Relaxed structures: P-3m1 Pr2O2Se(01-11) on P-43m Cu3VSe4(100)

4 cells of Pr2O2Se(01-11) on 4 of Cu3VSe4(100), with [2-1-10] along [011]; the film is strained by −0.6% and −2.6% in the plane and +1.4% along its normal. The learned potential PET-MAD placed the film on the substrate, for up to three pairs of terminations. DFT then relaxed up to 6 Å on each side of the interface, with the rest of the substrate held and the rest of the film rigid, and the same atoms of each slab alone.

The interface (48 Cu, 48 O, 48 Pr, 88 Se and 16 V atoms), relaxed in r2SCAN+rVV10:
248
Lattice="5.5464 5.5464 0 -11.0929 11.0929 0 0 0 53.76" pbc="T T F"
Cu 2.764 2.769 6.652
Cu -2.782 8.315 6.652
Se -1.466 4.08 7.744
Se 1.457 7.002 7.742
Se -7.012 9.626 7.744
Se -4.089 12.549 7.742
Se 1.376 1.379 7.799
Se -4.17 6.925 7.799
Se -1.387 9.703 7.799
Se -6.934 15.249 7.799
Cu -0.022 2.81 9.135
Cu -2.738 5.523 9.132
Cu 2.727 5.563 9.134
Cu 0.015 8.27 9.133
V 2.77 8.315 9.107
Cu -5.568 8.357 9.135
Cu -8.285 11.07 9.132
Cu -2.82 11.109 9.134
Cu -5.531 13.816 9.133
V -2.777 13.861 9.107
V 2.768 2.768 9.194
V -2.778 8.314 9.194
Se 1.412 4.126 10.51
Se -1.422 6.956 10.509
Se 4.125 6.958 10.489
Se -4.134 9.673 10.51
Se 1.412 9.669 10.488
Se -6.968 12.503 10.509
Se -1.421 12.505 10.489
Se -4.135 15.216 10.488
Cu -2.773 2.773 11.916
Cu 2.773 2.773 11.916
Cu -8.32 8.32 11.916
Cu -2.773 8.32 11.916
Se 1.415 1.415 13.332
Se -1.415 4.131 13.332
Se 4.131 4.131 13.332
Se -4.131 6.962 13.332
Se 1.415 6.962 13.332
Se -6.962 9.678 13.332
Se -1.415 9.678 13.332
Se -4.131 12.508 13.332
V -2.773 2.773 14.689
Cu 0 2.773 14.689
V 2.773 2.773 14.689
Cu -2.773 5.546 14.689
Cu 2.773 5.546 14.689
V -8.32 8.32 14.689
Cu -5.546 8.32 14.689
V -2.773 8.32 14.689
Cu 0 8.32 14.689
Cu -8.32 11.093 14.689
Cu -2.773 11.093 14.689
Cu -5.546 13.866 14.689
Se -1.415 1.415 16.047
Se -4.131 4.131 16.047
Se 1.415 4.131 16.047
Se -6.962 6.962 16.047
Se -1.415 6.962 16.047
Se -9.678 9.678 16.047
Se -4.131 9.678 16.047
Se -6.962 12.508 16.047
Cu -2.773 2.773 17.463
Cu 2.773 2.773 17.463
Cu -8.32 8.32 17.463
Cu -2.773 8.32 17.463
Se 1.415 1.415 18.878
Se -1.415 4.131 18.878
Se 4.131 4.131 18.878
Se -4.131 6.962 18.878
Se 1.415 6.962 18.878
Se -6.962 9.678 18.878
Se -1.415 9.678 18.878
Se -4.131 12.508 18.878
V -2.773 2.773 20.236
Cu 0 2.773 20.236
V 2.773 2.773 20.236
Cu -2.773 5.546 20.236
Cu 2.773 5.546 20.236
V -8.32 8.32 20.236
Cu -5.546 8.32 20.236
V -2.773 8.32 20.236
Cu 0 8.32 20.236
Cu -8.32 11.093 20.236
Cu -2.773 11.093 20.236
Cu -5.546 13.866 20.236
Se -1.415 1.415 21.594
Se -4.131 4.131 21.594
Se 1.415 4.131 21.594
Se -6.962 6.962 21.594
Se -1.415 6.962 21.594
Se -9.678 9.678 21.594
Se -4.131 9.678 21.594
Se -6.962 12.508 21.594
Cu -8.322 8.329 22.984
Cu -2.765 8.314 23.005
Cu 2.769 8.322 22.996
Cu -8.315 13.857 23.015
Se -1.424 4.132 24.407
Se -4.091 6.92 24.417
Se 1.41 6.965 24.4
Se -1.364 9.64 24.409
Se -6.975 9.715 24.385
Se -9.643 12.48 24.439
Se -4.158 12.53 24.387
Se -6.938 15.186 24.44
Cu 0.017 2.783 25.73
Cu 2.752 5.522 25.727
V -8.315 8.326 25.706
V 2.794 8.291 25.749
Cu -5.505 8.369 25.676
Cu -2.801 11.063 25.669
V 2.765 2.777 25.814
Cu -2.731 5.535 25.835
V -2.742 8.298 25.776
Cu 0.012 8.274 25.827
Cu -8.252 11.12 25.843
Cu -5.571 13.802 25.846
Se -6.913 6.927 26.978
Se 4.173 6.907 27.044
Se 1.391 4.146 27.081
Se -4.073 9.642 27.082
Se -9.668 9.674 27.142
Se -1.441 6.991 27.197
Se 1.473 9.611 27.182
Se -7.046 12.592 27.274
Cu -2.726 13.793 28.294
Cu 2.839 8.19 28.517
O 1.233 1.429 29.658
O 4.021 4.22 29.663
O -0.19 11.174 29.721
O -2.956 8.388 29.782
Se -1.253 3.878 30.147
Se 1.577 6.712 30.122
Pr 1.883 3.567 30.189
Pr 4.681 6.316 30.295
Pr -5.067 7.747 30.315
Pr -2.309 10.502 30.309
Se -5.381 10.816 30.319
Se -2.607 13.586 30.537
Pr -1.466 6.912 30.586
Pr -8.382 11.087 30.61
Pr -5.645 13.826 30.607
Pr 1.275 9.715 30.682
O -7.735 13.181 31.438
O -3.562 6.251 31.475
O -0.809 9.004 31.473
O -4.932 15.924 31.46
O 1.479 3.97 32.575
O 4.272 6.721 32.63
O -5.441 8.1 32.656
O -2.657 10.884 32.652
Pr -0.648 3.321 33.412
Pr 2.126 6.095 33.413
Pr -4.816 10.259 33.42
Pr -2.027 13.016 33.482
Se -0.891 6.337 33.57
Se 1.875 9.116 33.607
Se -7.838 10.514 33.596
Se -5.069 13.282 33.595
Pr -8.104 13.551 33.735
Pr -3.924 6.609 33.768
Pr -1.164 9.37 33.767
Pr -5.315 16.308 33.754
O 0.845 1.84 34.534
O 3.608 4.604 34.535
O -3.313 8.76 34.551
O -0.532 11.523 34.562
O -0.984 3.657 35.817
O 1.789 6.43 35.817
O -5.144 10.59 35.817
O -2.371 13.363 35.817
Pr -0.367 5.795 36.622
Pr 2.407 8.568 36.622
Pr -7.3 9.955 36.622
Pr -4.526 12.728 36.622
Se -3.384 6.055 36.762
Se -0.611 8.828 36.762
Se -7.544 12.988 36.762
Se -4.771 15.761 36.762
Pr 0.529 2.152 36.902
Pr 3.302 4.925 36.902
Pr -3.631 9.085 36.902
Pr -0.857 11.858 36.902
O 1.146 4.292 37.71
O 3.919 7.065 37.71
O -5.787 8.452 37.71
O -3.014 11.225 37.71
O -0.681 6.127 38.99
O 2.092 8.9 38.99
O -7.614 10.287 38.99
O -4.841 13.06 38.99
Pr -2.836 5.491 39.795
Pr -0.063 8.264 39.795
Pr -6.996 12.424 39.795
Pr -4.223 15.198 39.795
Se 1.079 1.591 39.935
Se 3.852 4.365 39.935
Se -3.081 8.524 39.935
Se -0.308 11.298 39.935
Pr 0.833 4.622 40.075
Pr 3.606 7.395 40.075
Pr -6.1 8.782 40.075
Pr -3.327 11.555 40.075
O -1.324 3.989 40.883
O 1.449 6.762 40.883
O -5.484 10.922 40.883
O -2.711 13.695 40.883
O -3.151 5.823 42.163
O -0.377 8.596 42.163
O -7.311 12.756 42.163
O -4.537 15.53 42.163
Pr -2.538 7.979 42.953
Pr 0.236 10.752 42.953
Pr -9.471 12.139 42.953
Pr -6.697 14.912 42.953
Se 1.361 4.082 43.125
Se 4.134 6.856 43.125
Se -5.572 8.242 43.125
Se -2.799 11.015 43.125
Pr -1.661 4.33 43.302
Pr 1.113 7.103 43.302
Pr -5.82 11.263 43.302
Pr -3.047 14.036 43.302
O -1.037 6.483 44.109
O 1.736 9.256 44.109
O -7.971 10.643 44.109
O -5.197 13.416 44.109
O 1.265 1.407 45.268
O 4.038 4.18 45.268
O -2.895 8.34 45.268
O -0.122 11.113 45.268
Pr 1.913 3.529 46.08
Pr 4.687 6.302 46.08
Pr -5.02 7.689 46.08
Pr -2.247 10.462 46.08
Se -1.086 3.76 46.54
Se 1.687 6.533 46.54
Pr -1.403 6.844 46.483
Pr 1.37 9.618 46.483
Se -5.246 10.693 46.54
Pr -8.336 11.004 46.483
Se -2.473 13.466 46.54
Pr -5.563 13.777 46.483
O -3.56 6.231 47.082
O -0.787 9.004 47.082
O -7.72 13.164 47.082
O -4.947 15.937 47.082

The strained slab of P-3m1 Pr2O2Se(01-11) alone (48 O, 48 Pr and 24 Se atoms), relaxed in r2SCAN+rVV10:
120
Lattice="5.5464 5.5464 0 -11.0929 11.0929 0 0 0 30.72" pbc="T T F"
O 1.302 1.369 6.668
O 4.075 4.142 6.668
O -2.858 8.302 6.668
O -0.085 11.075 6.668
Se -1.171 3.842 7.247
Se 1.602 6.615 7.247
Se -5.331 10.775 7.247
Se -2.558 13.548 7.247
Pr 1.927 3.517 7.299
Pr 4.7 6.29 7.299
Pr -5.006 7.676 7.299
Pr -2.233 10.45 7.299
Pr -1.402 6.846 7.693
Pr 1.371 9.619 7.693
Pr -8.335 11.005 7.693
Pr -5.562 13.779 7.693
O -3.528 6.199 8.494
O -0.755 8.972 8.494
O -7.688 13.131 8.494
O -4.915 15.905 8.494
O 1.535 3.909 9.633
O 4.309 6.682 9.633
O -5.398 8.068 9.633
O -2.624 10.842 9.633
Pr -0.618 3.288 10.422
Pr 2.155 6.061 10.422
Pr -4.778 10.221 10.422
Pr -2.005 12.994 10.422
Se -0.869 6.312 10.627
Se 1.905 9.085 10.627
Se -7.802 10.472 10.627
Se -5.028 13.245 10.627
Pr -3.905 6.576 10.786
Pr -1.131 9.349 10.786
Pr -8.064 13.509 10.786
Pr -5.291 16.282 10.786
O 0.873 1.799 11.555
O 3.646 4.572 11.556
O -3.287 8.732 11.555
O -0.514 11.505 11.556
O -0.952 3.622 12.832
O 1.821 6.395 12.832
O -5.112 10.555 12.832
O -2.338 13.328 12.832
Pr -0.334 5.76 13.638
Pr 2.439 8.533 13.638
Pr -7.267 9.92 13.638
Pr -4.494 12.693 13.638
Se -3.352 6.02 13.778
Se -0.579 8.793 13.778
Se -7.511 12.953 13.778
Se -4.738 15.726 13.778
Pr 0.562 2.117 13.918
Pr 3.335 4.89 13.918
Pr -3.598 9.05 13.918
Pr -0.825 11.823 13.918
O 1.178 4.257 14.726
O 3.952 7.031 14.726
O -5.755 8.417 14.726
O -2.982 11.19 14.726
O -0.648 6.092 16.006
O 2.125 8.865 16.006
O -7.581 10.252 16.006
O -4.808 13.025 16.006
Pr -2.804 5.456 16.811
Pr -0.031 8.23 16.811
Pr -6.964 12.39 16.811
Pr -4.191 15.163 16.811
Se 1.112 1.557 16.951
Se 3.885 4.33 16.951
Se -3.048 8.49 16.951
Se -0.275 11.263 16.951
Pr 0.865 4.587 17.091
Pr 3.638 7.36 17.091
Pr -6.068 8.747 17.091
Pr -3.295 11.52 17.091
O -1.292 3.954 17.899
O 1.482 6.727 17.899
O -5.451 10.887 17.899
O -2.678 13.66 17.899
O -3.118 5.788 19.179
O -0.345 8.562 19.179
O -7.278 12.721 19.179
O -4.505 15.495 19.179
Pr -2.505 7.944 19.969
Pr 0.268 10.717 19.969
Pr -9.438 12.104 19.969
Pr -6.665 14.877 19.969
Se 1.394 4.048 20.14
Se 4.167 6.821 20.14
Se -5.539 8.207 20.14
Se -2.766 10.981 20.14
Pr -1.628 4.295 20.318
Pr 1.145 7.068 20.318
Pr -5.788 11.228 20.318
Pr -3.015 14.001 20.318
O -1.005 6.448 21.125
O 1.768 9.221 21.125
O -7.938 10.608 21.125
O -5.165 13.381 21.125
O 1.297 1.372 22.284
O 4.071 4.145 22.284
O -2.862 8.305 22.284
O -0.089 11.078 22.284
Pr 1.946 3.494 23.096
Pr 4.719 6.267 23.096
Pr -4.987 7.654 23.096
Pr -2.214 10.427 23.096
Pr -1.37 6.809 23.499
Pr 1.403 9.583 23.499
Pr -8.303 10.969 23.499
Pr -5.53 13.742 23.499
Se -1.054 3.725 23.556
Se 1.72 6.498 23.556
Se -5.213 10.658 23.556
Se -2.44 13.431 23.556
O -3.528 6.196 24.098
O -0.754 8.969 24.098
O -7.687 13.129 24.098
O -4.914 15.902 24.098
